Relaxed crystal structures

MnGaO3 (Pnma), relaxed in r2SCAN:
{"group": "Pnma", "cell": {"a": 5.421, "b": 11.724, "c": 3.272}, "sites": [["Mn", "4a", 0, 0, 0], ["Ga", "4c", 0.3196, 0.25, 0.0454], ["O", "4c", 0.9834, 0.25, 0.9497], ["O", "8d", 0.3142, 0.0813, 0.0817]]}

MnAlO3 (Pnma), relaxed in r2SCAN:
{"group": "Pnma", "cell": {"a": 5.314, "b": 11.564, "c": 3.16}, "sites": [["Mn", "4a", 0, 0, 0], ["Al", "4c", 0.3192, 0.25, 0.0361], ["O", "4c", 0.9851, 0.25, 0.9575], ["O", "8d", 0.3145, 0.0857, 0.0744]]}

LuMnO3 (Pnma), relaxed in r2SCAN:
{"group": "Pnma", "cell": {"a": 5.766, "b": 7.295, "c": 5.191}, "sites": [["Lu", "4c", 0.0859, 0.25, 0.4804], ["Mn", "4a", 0, 0, 0], ["O", "4c", 0.4563, 0.25, 0.6233], ["O", "8d", 0.1716, 0.558, 0.6976]]}

Mn2O3 (Pnma), relaxed in r2SCAN:
{"group": "Pnma", "cell": {"a": 5.169, "b": 7.317, "c": 4.996}, "sites": [["Mn", "4c", 0.0618, 0.25, 0.4836], ["Mn", "4a", 0, 0, 0], ["O", "4c", 0.4535, 0.25, 0.6235], ["O", "8d", 0.198, 0.5643, 0.6919]]}

MnTcO3 (Pnma), relaxed in r2SCAN:
{"group": "Pnma", "cell": {"a": 5.332, "b": 7.609, "c": 5.245}, "sites": [["Mn", "4c", 0.056, 0.25, 0.4897], ["Tc", "4a", 0, 0, 0], ["O", "4c", 0.4338, 0.25, 0.6271], ["O", "8d", 0.187, 0.5671, 0.6822]]}

MnAlO3 (Pnma), relaxed in HSE06:
{"group": "Pnma", "cell": {"a": 5.3, "b": 11.535, "c": 3.165}, "sites": [["Mn", "4a", 0, 0, 0], ["Al", "4c", 0.3182, 0.25, 0.0358], ["O", "4c", 0.9834, 0.25, 0.958], ["O", "8d", 0.314, 0.0854, 0.0741]]}

MnGeO3 (P63/mmc), relaxed in r2SCAN:
{"group": "P6_3/mmc", "cell": {"a": 3.333, "c": 11.402}, "sites": [["Mn", "2a", 0, 0, 0], ["Ge", "2c", "1/3", "2/3", 0.25], ["O", "2b", 0, 0, 0.25], ["O", "4f", "1/3", "2/3", 0.0943]]}
